Relaxed surfaces of NiGe (Pnma)

Miller indices refer to the conventional cell with roughly a = 5.3 Å, b = 3.4 Å, c = 5.8 Å. A slab's termination, or an adsorbate's site, needn't be the most stable one. Unless it was free, the lattice is the bulk crystal's, which may come from another functional.

A (011) slab with CO added as an adsorbate (CGe12Ni12O), relaxed in RPBE with the first 14 atoms held:
26
Lattice="5.4494 0 0 0 6.866 0 0 0 22.0279" pbc="T T F"
Ge 3.701 0.695 5.819
Ge 4.473 4.128 5.819
Ni 5.413 2.076 6.744
Ni 2.762 5.509 6.744
Ni 2.799 2.755 6.935
Ni 5.375 6.188 6.935
Ge 1.695 0.719 7.667
Ge 1.03 4.152 7.667
Ge 4.366 2.546 8.804
Ge 3.808 5.979 8.804
Ni 0.036 0.554 9.609
Ni 2.689 3.987 9.609
Ni 2.76 1.095 9.919
Ni 5.414 4.528 9.919
Ge 1.663 5.965 10.682
Ge 1.07 2.549 10.822
Ge 4.475 0.914 11.846
Ge 3.823 4.297 11.798
Ni 0.125 5.724 12.524
Ni 2.667 2.275 12.592
Ni 2.788 6.385 12.703
Ni 0.024 2.957 13.094
Ge 1.101 0.782 13.723
Ge 1.903 4.383 13.691
C 4.897 3.03 14.801
O 4.585 3.07 15.915

A (011) slab with CO added as an adsorbate (CGe12Ni12O), relaxed in RPBE with the first 14 atoms held:
26
Lattice="5.4494 0 0 0 6.866 0 0 0 22.0279" pbc="T T F"
Ge 3.701 0.695 5.819
Ge 4.473 4.128 5.819
Ni 5.413 2.076 6.744
Ni 2.762 5.509 6.744
Ni 2.799 2.755 6.935
Ni 5.375 6.188 6.935
Ge 1.695 0.719 7.667
Ge 1.03 4.152 7.667
Ge 4.366 2.546 8.804
Ge 3.808 5.979 8.804
Ni 0.036 0.554 9.609
Ni 2.689 3.987 9.609
Ni 2.76 1.095 9.919
Ni 5.414 4.528 9.919
Ge 1.643 5.971 10.713
Ge 1.119 2.557 10.882
Ge 4.432 0.871 11.79
Ge 3.753 4.316 11.801
Ni 0.061 5.719 12.537
Ni 2.756 6.367 12.755
Ni 2.837 2.295 12.928
Ni 5.386 2.927 13.042
Ge 1.053 0.809 13.711
Ge 1.698 4.421 13.748
C 4.14 2.638 14.464
O 3.998 2.59 15.629
